Relaxed surfaces of Se3Y3Bi8Ni6Sc6CaK3 (P3m1)

Miller indices refer to the conventional cell with roughly a = 4.3 Å, c = 45.8 Å. A slab's termination, or an adsorbate's site, needn't be the most stable one. Unless it was free, the lattice is the bulk crystal's, which may come from another functional.

A (01-18) slab (32 Bi, 4 Ca, 12 K, 24 Ni, 24 Sc, 12 Se and 12 Y atoms, net moment 2.8 μB), relaxed in r2SCAN+rVV10 with the first 52 atoms held:
120
Lattice="4.4248 0 0 0 54.6334 0 0 0 28.0982" pbc="T T F"
Se 0 54.614 12.112
Bi 0 4.184 12.349
Bi 2.212 43.002 12.268
K 2.212 52.132 12.252
Y 2.212 1.848 12.389
Sc 2.212 6.365 12.413
Bi 0 8.557 12.471
Sc 2.212 10.783 12.505
Sc 0 44.991 12.463
Sc 2.212 47.267 12.463
Bi 0 12.876 12.629
Y 2.212 15.095 12.668
Bi 0 17.322 12.702
Y 2.212 19.553 12.732
Bi 0 31.016 12.677
K 0 40.126 12.675
Bi 0 49.254 12.659
Ca 2.212 23.845 12.909
Sc 2.212 32.999 12.876
Sc 0 35.268 12.881
Se 0 21.506 12.952
Bi 2.212 37.259 13.075
Se 0 25.648 13.23
K 2.212 28.03 13.159
Ni 2.212 45.112 13.924
Ni 0 6.339 13.974
Ni 0 10.671 14.124
Ni 2.212 49.289 14.179
Ni 0 33.103 14.349
Ni 0 37.282 14.603
Se 2.212 2.131 15.284
Bi 0 45.152 15.44
K 0 54.282 15.423
Bi 2.212 6.335 15.52
Y 0 3.998 15.561
Sc 0 8.516 15.585
Bi 2.212 10.707 15.643
Sc 2.212 47.142 15.634
Sc 0 49.417 15.635
Sc 0 12.934 15.677
Bi 2.212 15.026 15.801
Y 0 17.245 15.84
Bi 2.212 33.167 15.849
K 2.212 42.276 15.847
Bi 2.212 51.405 15.831
Bi 2.212 19.472 15.873
Y 0 21.704 15.904
Sc 0 35.15 16.048
Se 2.212 23.656 16.124
Ca 0 25.995 16.081
Sc 2.212 37.419 16.053
Bi 0 39.409 16.247
Ni 0 6.5 8.115
Ni 2.212 44.782 8.052
Ni 0 28.783 8.29
Ni 0 32.981 8.422
K 0 50.169 8.978
Se 2.212 52.757 9.015
Bi 2.212 2.186 9.081
Bi 0 40.739 9.059
K 2.212 38.01 9.202
Sc 0 4.217 9.335
Bi 2.212 6.465 9.274
Bi 2.212 10.742 9.304
Bi 2.212 15.202 9.347
Sc 2.212 42.461 9.254
Sc 0 44.81 9.326
Sc 0 8.701 9.448
Y 0 54.518 9.359
Bi 2.212 28.699 9.518
Bi 2.212 46.991 9.476
Y 0 12.964 9.612
Sc 0 30.73 9.617
Y 0 17.383 9.748
Sc 2.212 33.028 9.731
Se 2.212 19.405 9.815
K 0 25.787 9.929
Bi 0 35.157 9.88
Ca 0 21.663 10.016
Se 2.212 23.411 10.031
Ni 0 42.855 10.803
Ni 2.212 4.254 10.859
Ni 2.212 8.579 10.98
Ni 0 47.076 10.985
Ni 2.212 30.917 11.152
Ni 2.212 35.117 11.415
Se 2.212 27.786 16.297
K 0 30.157 16.368
Ni 2.212 8.451 17.127
Ni 0 47.347 17.107
Ni 2.212 12.832 17.257
Ni 0 51.564 17.293
Ni 2.212 35.344 17.568
Ni 2.212 39.414 17.84
Se 0 4.205 18.421
Y 2.212 6.033 18.523
Sc 2.212 10.643 18.638
Bi 2.212 47.472 18.61
K 2.212 1.713 18.739
Sc 2.212 15.142 18.706
Bi 0 8.306 18.814
Sc 0 49.633 18.779
Sc 2.212 51.954 18.841
Bi 0 12.987 18.907
Y 2.212 19.343 18.894
Y 2.212 23.759 18.885
Bi 0 17.121 19.073
Se 0 25.56 19.117
Ca 2.212 28.044 19.13
Bi 0 35.399 19.125
Sc 2.212 37.37 19.101
Bi 0 53.651 19.066
Bi 0 21.524 19.166
Sc 0 40.017 19.174
K 0 44.506 19.238
Bi 2.212 41.723 19.482
Se 0 29.781 19.557
K 2.212 32.109 19.692
Ni 0 10.628 19.819
Ni 2.212 49.658 20.058

A (01-17) slab (32 Bi, 4 Ca, 12 K, 24 Ni, 24 Sc, 12 Se and 12 Y atoms, net moment 4.6 μB), relaxed in r2SCAN+rVV10 with the first 60 atoms held:
120
Lattice="4.4248 0 0 -2.2124 52.5789 0 0 0 30.6214" pbc="T T F"
Y 2.212 1.827 12.108
Bi 0 4.162 12.208
Sc 2.212 6.335 12.405
Bi 0 8.519 12.594
Ni 2.212 30.952 12.654
Sc 2.212 10.739 12.762
Bi 0 12.82 13.013
Ni 0 42.965 12.954
Y 2.212 15.033 13.186
Ni 2.212 35.108 13.159
Bi 0 17.254 13.353
Y 2.212 19.479 13.518
Ni 0 47.118 13.461
Se 0 21.415 13.855
Ni 0 6.214 13.961
Ca 2.212 23.752 13.954
Bi 0 30.925 14.155
Ni 0 10.53 14.372
Se 0 25.533 14.383
K 2.212 27.915 14.455
Sc 2.212 32.892 14.473
Bi 2.212 42.913 14.47
Sc 0 35.157 14.615
K 0 40.018 14.702
Sc 0 44.887 14.784
Bi 2.212 37.132 14.928
Sc 2.212 47.159 14.922
Se 2.212 1.935 15.015
K 2.212 52.028 15.004
Bi 0 49.131 15.237
Y 0 3.782 15.404
Bi 2.212 6.117 15.504
Sc 0 8.29 15.7
Bi 2.212 10.474 15.89
Ni 0 32.907 15.95
Sc 0 12.694 16.058
Ni 2.212 44.92 16.25
Bi 2.212 14.775 16.309
Y 0 16.988 16.481
Ni 0 37.063 16.455
Bi 2.212 19.209 16.649
Y 0 21.434 16.814
Ni 2.212 49.073 16.756
Se 2.212 23.37 17.151
Ca 0 25.707 17.25
Ni 2.212 8.169 17.257
Bi 2.212 32.88 17.451
Ni 2.212 12.485 17.667
Se 2.212 27.488 17.679
K 0 29.87 17.751
Sc 0 34.847 17.769
Bi 0 44.868 17.766
Sc 2.212 37.112 17.911
K 2.212 41.973 17.998
Sc 2.212 46.842 18.08
Bi 0 39.087 18.224
Sc 0 49.114 18.217
K 2.212 1.404 18.3
Se 0 3.889 18.31
Bi 2.212 51.086 18.533
Ni 0 6.733 8.125
Sc 0 4.533 9.309
Bi 2.212 6.662 9.267
Sc 0 8.883 9.6
Bi 2.212 10.916 9.552
Bi 2.212 15.367 9.882
Y 0 13.114 10.005
Ni 0 33.021 10.032
Ni 2.212 45.013 10.347
Y 0 17.525 10.409
Se 2.212 19.538 10.608
Ni 2.212 4.339 10.686
Bi 2.212 28.97 10.773
Ca 0 21.831 10.938
Ni 2.212 8.663 11.108
Se 2.212 23.568 11.058
K 0 26.057 11.069
Sc 0 30.647 11.101
K 2.212 38.111 11.148
Bi 0 40.882 11.144
Sc 2.212 32.958 11.31
Sc 2.212 42.615 11.408
Bi 0 35.1 11.629
Sc 0 44.973 11.618
K 0 50.184 11.558
Se 0 0.099 11.757
Bi 2.212 47.111 11.932
Y 2.212 5.685 18.695
Bi 0 8.067 18.722
Sc 2.212 10.267 19.011
Sc 2.212 14.633 19.229
Bi 0 12.432 19.257
Ni 2.212 34.956 19.256
Ni 0 46.961 19.561
Bi 0 16.611 19.688
Y 2.212 18.857 19.658
Ni 2.212 39.176 19.691
Y 2.212 23.291 19.918
Bi 0 21.023 20.047
Ni 0 51.158 20.002
Se 0 25.057 20.277
Ni 0 10.045 20.52
Ca 2.212 27.583 20.485
Bi 0 35.009 20.753
Se 0 29.303 20.967
Sc 2.212 37.167 21.057
Bi 2.212 46.997 21.068
K 2.212 31.598 21.23
Sc 0 39.504 21.264
Sc 0 49.143 21.37
Se 2.212 5.749 21.536
Bi 2.212 41.216 21.541
K 0 43.98 21.526
Sc 2.212 51.45 21.57
K 0 3.281 21.739
Y 0 7.599 21.765
Bi 2.212 0.545 21.905
Bi 2.212 9.887 22.009
Ni 0 37.116 22.327
Ni 2.212 49.087 22.648

A (01-19) slab (32 Bi, 4 Ca, 12 K, 24 Ni, 24 Sc, 12 Se and 12 Y atoms, net moment 2.9 μB), relaxed in r2SCAN+rVV10 with the first 41 atoms held:
120
Lattice="4.4248 0 0 -2.2124 56.8721 0 0 0 27.7262" pbc="T T F"
Y 0 44.791 11.686
K 0 40.44 11.791
Ni 0 19.235 11.899
Ni 0 23.421 11.92
Bi 0 31.325 12.317
Sc 0 35.595 12.273
Sc 2.212 33.323 12.4
Bi 2.212 37.59 12.358
K 2.212 28.476 12.883
Ni 2.212 53.697 12.926
Ni 2.212 49.363 13.018
Bi 2.212 19.381 13.394
Sc 2.212 23.638 13.36
Bi 0 25.637 13.442
Sc 0 21.372 13.482
Ni 0 33.525 13.852
Ni 0 37.709 13.874
Ca 0 12.234 14.025
K 0 16.426 14.041
Y 0 7.939 14.088
Bi 2.212 5.71 14.182
Se 2.212 9.901 14.198
Se 2.212 14.052 14.245
Y 0 3.484 14.273
Sc 2.212 56.042 14.35
Bi 2.212 1.266 14.358
Bi 0 53.818 14.44
Sc 2.212 51.626 14.505
Se 0 45.234 14.56
Bi 0 49.445 14.562
Y 2.212 47.115 14.733
K 2.212 42.764 14.838
Ni 2.212 21.558 14.946
Ni 2.212 25.744 14.967
Sc 2.212 37.919 15.32
Bi 2.212 33.649 15.364
Sc 0 35.646 15.447
Bi 0 39.914 15.405
K 0 30.8 15.93
Ni 0 56.021 15.973
Ni 0 51.687 16.065
Bi 2.212 1.081 7.916
K 0 11.578 7.932
Ni 0 32.879 8.006
Se 2.212 9.337 8.1
Bi 0 53.457 8.104
Se 2.212 5.324 8.192
Y 0 3.277 8.263
Ca 0 7.523 8.275
Bi 0 49.241 8.307
Y 2.212 55.709 8.317
Bi 0 45.004 8.395
Sc 2.212 51.374 8.432
K 2.212 38.34 8.645
Se 0 40.939 8.565
Sc 2.212 47.109 8.578
Y 2.212 42.718 8.846
Ni 2.212 21.122 9.044
Ni 2.212 16.902 9.143
Bi 2.212 28.897 9.231
Sc 0 30.627 9.336
Sc 2.212 32.977 9.279
Bi 0 35.165 9.304
K 0 26.183 9.535
Ni 0 51.442 9.932
Ni 0 47.139 10.061
Sc 0 21.253 10.344
Bi 0 16.898 10.352
Sc 2.212 18.938 10.352
Bi 2.212 23.384 10.369
Ni 2.212 35.325 10.807
Ni 2.212 31.102 10.86
Ca 2.212 9.896 11.004
Y 2.212 5.586 11.11
Se 0 11.728 11.108
K 2.212 14.131 11.105
Y 2.212 1.155 11.199
Bi 0 3.381 11.23
Se 0 7.61 11.191
Sc 0 53.733 11.27
Bi 2.212 55.827 11.341
Bi 2.212 51.518 11.446
Sc 0 49.329 11.464
Se 2.212 42.924 11.618
Bi 2.212 47.133 11.572
Sc 0 26.013 16.388
Bi 0 21.778 16.464
Bi 2.212 28.014 16.485
Sc 2.212 23.755 16.579
Y 2.212 10.271 16.944
Ni 2.212 35.935 16.905
Ni 2.212 40.153 16.857
Ca 2.212 14.533 17.027
Se 0 12.067 17.09
Y 2.212 5.942 17.202
Sc 2.212 1.615 17.27
Se 0 16.29 17.291
Bi 0 8.09 17.354
K 2.212 18.61 17.364
Sc 0 53.871 17.471
Bi 0 3.814 17.559
Se 2.212 47.457 17.584
Y 0 49.284 17.571
Bi 2.212 56.125 17.562
Bi 2.212 51.551 17.736
Ni 0 28.142 18.045
K 0 44.996 18.02
Ni 0 24.076 18.066
Bi 0 36.143 18.399
Sc 2.212 38.308 18.448
Sc 0 40.624 18.38
Bi 2.212 42.326 18.522
Ni 0 1.537 18.562
Ni 2.212 53.877 18.702
K 2.212 33.235 19.199
Sc 2.212 28.779 19.365
Sc 0 26.237 19.461
Bi 2.212 24.296 19.576
Bi 0 30.475 19.639
Ni 0 38.403 19.725

A (10-12) slab (24 Bi, 3 Ca, 9 K, 18 Ni, 18 Sc, 9 Se and 9 Y atoms, net moment 3.1 μB), relaxed in r2SCAN+rVV10 with the first 30 atoms held:
90
Lattice="4.4248 0 0 0 45.8666 0 0 0 26.5614" pbc="T T F"
Bi 2.212 30.081 11.586
Se 2.212 45.203 11.558
Sc 0 8.149 11.756
Se 2.212 16.865 11.938
Bi 0 40.313 12.025
Sc 0 26.501 12.275
Sc 2.212 4.38 12.413
Bi 0 13.376 12.642
Ni 0 29.04 12.706
Sc 2.212 36.729 12.713
Ni 2.212 6.948 12.848
K 2.212 22.075 12.821
Y 0 0.494 13.05
Ni 2.212 39.287 13.147
Bi 2.212 9.574 13.293
K 0 32.428 13.28
Ni 2.212 25.557 13.411
Ni 0 3.282 13.522
Ca 0 18.584 13.525
K 2.212 42.674 13.721
Sc 2.212 28.136 13.848
Ni 0 35.806 13.852
Bi 0 5.924 13.97
Y 2.212 14.967 14.207
Sc 0 38.373 14.287
Bi 0 24.566 14.538
Bi 2.212 2.21 14.636
Y 0 11.15 14.856
Se 2.212 19.665 15.003
Bi 2.212 34.786 14.975
Bi 0 28.961 7.284
Bi 2.212 39.032 7.731
Se 0 0.106 7.949
Sc 2.212 8.664 8.323
Sc 2.212 27.218 8.302
Se 0 17.732 8.601
Bi 2.212 13.836 8.704
Sc 0 4.92 8.806
Sc 0 37.349 8.786
Ni 2.212 29.468 8.91
Y 2.212 1.042 9.239
Ni 0 7.509 9.205
K 0 22.836 9.198
Bi 0 10.239 9.337
K 2.212 32.896 9.263
Ni 0 39.621 9.353
Ni 0 26.407 9.576
K 0 43.269 9.661
Ni 2.212 3.909 9.831
Ca 2.212 18.927 9.948
Ni 2.212 36.573 10.039
Sc 0 28.789 10.187
Bi 2.212 6.475 10.252
Y 0 15.652 10.265
Bi 2.212 25.298 10.581
Sc 2.212 38.986 10.632
Bi 0 2.796 10.894
Y 2.212 11.843 11.012
Bi 0 35.415 11.038
Se 0 20.485 11.27
Se 0 44.481 15.334
Se 0 16.29 15.448
Bi 0 29.452 15.527
Sc 2.212 7.524 15.58
Sc 2.212 25.881 15.941
Bi 2.212 39.618 15.972
Sc 0 3.737 16.222
Sc 0 36.085 16.376
Bi 2.212 12.852 16.493
K 0 21.619 16.494
Ni 2.212 28.295 16.517
Ni 0 6.326 16.579
Y 2.212 45.815 16.675
Ni 0 38.487 16.972
Ca 2.212 17.69 17.128
Bi 0 8.907 17.246
Ni 0 25.235 17.216
Ni 2.212 2.65 17.263
K 2.212 31.975 17.301
K 0 41.944 17.54
Bi 2.212 5.286 17.661
Y 0 14.609 17.732
Ni 2.212 35.409 17.65
Sc 0 27.508 17.775
Sc 2.212 37.666 18.24
Bi 0 1.539 18.336
Y 2.212 10.594 18.424
Bi 2.212 25.813 18.841
Se 0 17.014 18.92
Bi 0 35.913 19.278

A (01-15) slab (24 Bi, 3 Ca, 9 K, 18 Ni, 18 Sc, 9 Se and 9 Y atoms, net moment 2.3 μB), relaxed in r2SCAN+rVV10 with the first 39 atoms held:
90
Lattice="4.4248 0 0 -2.2124 49.1133 0 0 0 28.7504" pbc="T T F"
K 2.212 48.125 12.014
Y 2.212 14.698 12.304
Ni 2.212 40.914 12.295
Se 2.212 1.473 12.359
Sc 0 30.729 12.449
Bi 0 16.877 12.768
Ni 0 10.077 12.875
Sc 2.212 32.954 12.893
Y 0 3.252 12.992
Y 2.212 19.06 13.231
Bi 2.212 5.552 13.405
Ni 2.212 44.962 13.355
Bi 0 34.869 13.469
K 2.212 37.759 13.632
Se 0 20.933 13.825
Bi 0 40.659 13.79
Sc 0 7.679 13.891
Ni 2.212 30.545 13.914
Ca 2.212 23.236 14.236
Bi 2.212 9.818 14.372
Sc 2.212 42.573 14.366
Sc 0 11.995 14.837
Sc 0 44.806 14.808
Se 0 24.942 14.9
Ni 2.212 34.595 14.972
K 2.212 27.293 15.291
Ni 2.212 7.35 15.418
Bi 2.212 14.024 15.365
Bi 0 30.317 15.398
Bi 2.212 46.718 15.385
K 2.212 0.506 15.543
Y 0 16.193 15.833
Ni 0 42.409 15.823
Se 0 2.968 15.887
Sc 2.212 32.223 15.977
Bi 2.212 18.372 16.297
Ni 2.212 11.572 16.403
Sc 0 34.449 16.422
Y 2.212 4.747 16.521
Sc 0 9.073 8.115
Bi 2.212 11.07 8.167
Y 0 13.202 8.91
Bi 2.212 15.465 9.078
Ni 2.212 8.596 9.415
Y 0 17.527 9.886
Ni 0 43.248 9.969
Bi 2.212 31.874 10.12
K 0 36.215 10.058
Bi 2.212 39.011 10.251
Sc 2.212 6.284 10.449
Se 2.212 19.515 10.361
Sc 0 40.726 10.703
Bi 0 8.345 10.933
Ca 0 21.742 10.98
Sc 2.212 43.052 11.223
Sc 2.212 10.529 11.3
Se 2.212 23.464 11.32
Ni 0 32.956 11.511
Bi 2.212 29.091 11.579
K 0 25.922 11.669
Bi 0 45.105 11.837
Ni 0 5.915 11.911
Bi 0 12.539 11.86
Y 0 20.578 16.567
Ni 0 46.55 16.844
Bi 0 7.076 16.859
Bi 2.212 36.43 17.006
Se 2.212 22.267 17.164
Bi 2.212 42.276 17.346
Sc 2.212 9.185 17.441
K 0 39.317 17.408
Ni 0 32.019 17.47
Ca 0 24.688 17.704
Bi 0 11.256 17.815
Sc 0 44.364 17.935
Se 2.212 26.31 18.404
Sc 2.212 46.628 18.449
Ni 0 35.923 18.544
Ni 0 8.813 18.889
Bi 2.212 31.715 18.944
K 0 28.532 19.015
Bi 0 48.252 18.995
K 0 1.902 19.157
Ni 2.212 44.138 19.192
Se 2.212 4.402 19.35
Sc 0 33.679 19.606
Y 0 6.185 19.819
Sc 2.212 35.94 19.919
Bi 2.212 8.431 20.356
Ni 2.212 33.626 20.824

A (10-19) slab (32 Bi, 4 Ca, 12 K, 24 Ni, 24 Sc, 12 Se and 12 Y atoms, net moment 2.3 μB), relaxed in r2SCAN+rVV10 with the first 67 atoms held:
120
Lattice="4.4248 0 0 2.2124 56.8721 0 0 0 30.9979" pbc="T T F"
Bi 4.425 14.23 12.222
Ca 2.212 20.754 12.378
Ni 4.425 6.12 12.462
Ni 2.212 29.304 12.473
K 2.212 37.772 12.504
Ni 2.212 46.229 12.529
Y 2.212 54.861 12.686
Bi 2.212 4.692 12.979
Bi 4.425 27.902 13.01
Bi 2.212 34.157 12.961
Y 4.425 11.23 13.146
Sc 4.425 44.89 13.114
Se 2.212 17.647 13.221
K 4.425 24.172 13.378
Ni 4.425 32.716 13.468
Sc 2.212 1.725 13.929
Se 2.212 52.206 13.874
Sc 4.425 41.843 14.003
Bi 4.425 8.238 14.077
Sc 2.212 31.384 14.059
Se 4.425 21.023 14.189
Y 2.212 14.911 14.347
Ni 4.425 0.237 14.401
Ni 2.212 40.496 14.582
K 2.212 48.961 14.612
Bi 4.425 55.642 14.888
Sc 2.212 28.344 14.953
Sc 4.425 5.367 15.1
Bi 4.425 39.071 15.102
Bi 2.212 45.336 15.061
Bi 2.212 11.907 15.269
Ca 4.425 18.431 15.425
Ni 2.212 3.796 15.509
Ni 4.425 26.98 15.52
K 4.425 35.448 15.551
Ni 4.425 43.906 15.576
Y 4.425 52.537 15.733
Bi 4.425 2.368 16.026
Bi 4.425 31.833 16.008
Bi 2.212 25.578 16.057
Y 2.212 8.906 16.193
Sc 2.212 42.566 16.161
Se 4.425 15.323 16.268
K 2.212 21.849 16.425
Ni 2.212 30.392 16.515
Se 4.425 49.882 16.921
Sc 2.212 56.274 16.976
Bi 2.212 5.914 17.124
Sc 4.425 29.06 17.106
Sc 2.212 39.519 17.05
Se 2.212 18.699 17.236
Y 4.425 12.587 17.394
Ni 4.425 54.785 17.448
Ni 4.425 38.172 17.629
K 4.425 46.637 17.659
Bi 2.212 53.318 17.935
Sc 4.425 26.02 18
Sc 2.212 3.043 18.147
Bi 2.212 36.747 18.149
Bi 4.425 43.012 18.108
Bi 4.425 9.583 18.316
Ca 2.212 16.107 18.472
Ni 4.425 1.473 18.556
Ni 2.212 24.657 18.567
K 2.212 33.124 18.598
Ni 2.212 41.582 18.623
Y 2.212 50.213 18.78
Sc 4.425 47.155 7.976
Se 2.212 56.715 8.037
Bi 2.212 49.528 8.173
K 2.212 53.553 8.402
Ni 2.212 45.49 8.631
Bi 4.425 44.092 8.839
Sc 2.212 33.612 8.863
Bi 4.425 36.116 9.172
K 4.425 40.153 9.298
Ni 4.425 31.959 9.534
Y 2.212 0.168 9.616
Ca 4.425 22.241 9.618
Ni 4.425 48.72 9.602
Bi 2.212 30.568 9.809
Sc 2.212 47.39 10.206
K 2.212 26.798 10.345
Se 4.425 19.615 10.432
Ni 2.212 35.193 10.496
Se 2.212 23.389 10.875
Sc 2.212 44.295 10.869
Se 4.425 54.41 10.856
Sc 4.425 4.005 11.024
Sc 4.425 33.84 11.061
Ni 2.212 2.565 11.446
Ni 4.425 42.899 11.436
K 4.425 51.239 11.51
Y 4.425 17.142 11.654
Bi 4.425 1.077 11.84
Sc 4.425 30.721 11.838
Bi 2.212 41.467 11.972
Bi 4.425 47.738 12.128
Sc 2.212 7.55 12.152
Bi 2.212 0.041 19.087
Sc 4.425 40.055 19.129
Se 2.212 12.825 19.189
Bi 2.212 29.282 19.168
Y 4.425 6.66 19.34
Ni 4.425 27.937 19.453
K 4.425 19.246 19.661
Sc 4.425 53.923 20.046
Bi 4.425 3.65 20.084
Se 4.425 16.22 20.091
Y 2.212 10.236 20.188
Bi 4.425 24.06 20.163
Sc 2.212 26.295 20.201
Ni 2.212 52.479 20.435
Bi 4.425 51.008 20.919
Sc 4.425 0.849 21.221
Bi 2.212 7.373 21.532
Ni 4.425 56.124 21.622
Y 2.212 4.297 22.049
Bi 2.212 54.709 21.983
Bi 2.212 1.424 23.161

A (01-14) slab (24 Bi, 3 Ca, 9 K, 18 Ni, 18 Sc, 9 Se and 9 Y atoms, net moment 1.3 μB), relaxed in r2SCAN+rVV10 with the first 54 atoms held:
90
Lattice="4.4248 0 0 0 47.7489 0 0 0 30.527" pbc="T T F"
Bi 0 12.272 12.085
K 0 36.07 12.111
Se 2.212 23.195 12.429
Ni 0 43.274 12.367
Bi 2.212 38.95 12.484
Y 0 2.935 12.553
Y 2.212 14.401 12.713
Ni 0 9.75 12.94
K 0 25.511 12.993
Bi 2.212 5.198 13.134
Ni 0 32.816 13.214
Sc 0 40.817 13.2
Bi 0 16.539 13.336
Bi 2.212 28.518 13.323
Sc 0 7.283 13.776
Sc 2.212 43.011 13.805
Y 2.212 18.682 13.959
Sc 0 30.376 14.041
Bi 2.212 9.381 14.414
Bi 0 44.875 14.522
Sc 2.212 32.563 14.649
Ni 2.212 40.545 14.641
Se 0 20.506 14.689
K 2.212 0.008 14.894
Sc 0 11.518 15.038
Ni 2.212 6.843 15.274
Ca 2.212 22.772 15.27
Se 0 2.438 15.419
Bi 0 34.43 15.365
Ni 2.212 30.085 15.489
Bi 2.212 13.502 15.715
K 2.212 37.3 15.741
Ni 2.212 44.504 15.996
Se 0 24.425 16.058
Bi 0 40.181 16.113
Y 2.212 4.165 16.182
Y 0 15.631 16.342
Ni 2.212 10.98 16.57
K 2.212 26.741 16.622
Bi 0 6.428 16.764
Ni 2.212 34.046 16.843
Sc 2.212 42.047 16.829
Bi 2.212 17.769 16.966
Bi 0 29.748 16.952
Sc 2.212 8.513 17.406
Sc 0 44.241 17.434
Y 0 19.912 17.588
Sc 2.212 31.607 17.67
Bi 0 10.611 18.043
Bi 2.212 46.105 18.151
Se 2.212 21.736 18.319
Sc 0 33.793 18.278
Ni 0 41.775 18.27
K 0 1.238 18.523
Sc 0 9.101 8.119
Bi 2.212 11.088 8.309
Ni 2.212 41.946 8.867
Y 0 13.163 9.201
Ni 2.212 8.529 9.381
Bi 2.212 15.405 9.552
Sc 2.212 39.578 9.593
Sc 0 41.814 10.081
Sc 2.212 6.142 10.244
Y 0 17.401 10.508
Bi 0 8.162 10.874
Bi 2.212 43.721 10.883
Ni 0 39.497 10.973
Se 2.212 19.344 11.128
K 0 46.711 11.129
Sc 2.212 10.312 11.397
Ni 0 5.667 11.671
Se 2.212 1.326 11.835
Ca 0 21.507 11.932
Bi 2.212 31.494 11.869
Ni 0 8.056 18.866
Ca 0 24.024 18.865
Se 2.212 3.622 18.996
Bi 2.212 35.782 18.973
Ni 0 31.311 19.144
K 0 38.759 19.535
Y 0 5.364 19.638
Bi 2.212 42.982 19.631
Se 2.212 25.62 19.662
Bi 2.212 7.576 20.29
K 0 27.761 20.45
Ni 0 35.164 20.47
Bi 2.212 30.936 20.599
Sc 0 32.852 21.394
Sc 2.212 35.092 21.838
Ni 2.212 32.723 22.599

A (10-18) slab (32 Bi, 4 Ca, 12 K, 24 Ni, 24 Sc, 12 Se and 12 Y atoms, net moment 5.2 μB), relaxed in r2SCAN+rVV10 with the first 66 atoms held:
120
Lattice="4.4248 0 0 0 54.6334 0 0 0 30.9022" pbc="T T F"
Ni 0 6.371 12.112
Se 2.212 17.922 12.227
Sc 2.212 31.685 12.298
Ni 2.212 40.812 12.312
Y 0 11.511 12.51
Bi 2.212 45.671 12.52
Bi 2.212 4.973 12.708
Y 0 52.898 12.789
Bi 0 39.418 12.91
Se 0 21.347 13.006
Ni 0 44.271 13.114
Sc 2.212 28.699 13.36
Y 2.212 15.253 13.504
Bi 0 8.575 13.607
K 0 35.825 13.561
Sc 2.212 2.065 13.823
Sc 2.212 42.967 13.773
Ni 0 27.369 14.002
Se 0 50.313 14.124
Bi 0 32.242 14.219
Ni 0 0.605 14.376
Ca 0 18.828 14.384
Bi 2.212 12.305 14.592
Bi 2.212 25.999 14.616
Sc 0 5.766 14.789
Ni 2.212 30.831 14.805
Sc 2.212 39.974 14.831
Bi 2.212 53.801 14.945
K 0 47.115 15.042
K 2.212 22.296 15.192
Ni 2.212 4.221 15.284
Se 0 15.772 15.399
Sc 0 29.534 15.469
Ni 0 38.662 15.484
Y 2.212 9.361 15.682
Bi 0 43.521 15.692
Bi 0 2.823 15.88
Y 2.212 50.748 15.961
Bi 2.212 37.268 16.082
Se 2.212 19.197 16.177
Ni 2.212 42.121 16.286
Sc 0 26.549 16.532
Y 0 13.103 16.676
K 2.212 33.675 16.733
Bi 2.212 6.425 16.778
Sc 0 40.816 16.945
Sc 0 54.548 16.994
Ni 2.212 25.219 17.174
Se 2.212 48.163 17.296
Bi 2.212 30.092 17.39
Ni 2.212 53.088 17.548
Ca 2.212 16.677 17.556
Bi 0 10.155 17.764
Bi 0 23.849 17.788
Sc 2.212 3.616 17.96
Ni 0 28.681 17.977
Sc 0 37.824 18.003
Bi 0 51.65 18.117
K 2.212 44.964 18.214
K 0 20.146 18.364
Ni 0 2.071 18.456
Se 2.212 13.621 18.571
Sc 2.212 27.384 18.641
Ni 2.212 36.511 18.656
Y 0 7.211 18.854
Bi 2.212 41.37 18.864
Se 0 54.474 8.047
Sc 2.212 44.792 8.461
Bi 0 47.195 8.486
K 0 51.342 8.582
Ni 0 43.184 9.258
Y 2.212 0.255 9.605
Bi 2.212 41.815 9.578
Ni 2.212 46.489 9.957
Sc 0 31.409 10.095
Bi 2.212 33.882 10.293
K 2.212 38.027 10.253
Y 0 17.191 10.64
Sc 0 45.199 10.654
Sc 0 4.156 10.794
Ni 2.212 29.766 10.895
Se 2.212 52.327 10.988
Ni 2.212 2.76 11.294
Bi 0 14.346 11.289
Bi 0 28.465 11.315
Ca 2.212 20.603 11.369
Sc 0 42.162 11.603
Sc 2.212 7.791 11.746
Ni 0 33.048 11.672
Bi 0 1.292 11.774
K 2.212 49.169 11.8
K 0 24.709 12.048
Bi 2.212 0.671 19.06
Y 0 48.78 19.087
Se 0 17.193 19.332
Ni 0 39.91 19.299
Sc 2.212 24.394 19.64
Bi 0 4.29 19.858
Y 2.212 11.032 20.024
K 0 31.491 20.047
Bi 0 35.794 20.127
Sc 2.212 38.326 20.091
Sc 2.212 52.39 20.193
Ni 0 23.181 20.44
Bi 0 27.784 20.676
Ni 0 51.009 20.693
Ca 0 14.556 20.862
Ni 2.212 26.414 21.024
Bi 2.212 7.919 21.051
Sc 0 1.586 21.156
Bi 2.212 49.547 21.242
Se 0 11.696 21.455
Ni 2.212 0.028 21.644
K 2.212 18.156 21.597
Y 2.212 5.013 21.799
Sc 0 24.957 21.887
Bi 2.212 22.792 22.081
Bi 0 53.282 22.097
Se 2.212 15.275 22.415
Bi 2.212 2.208 23.112
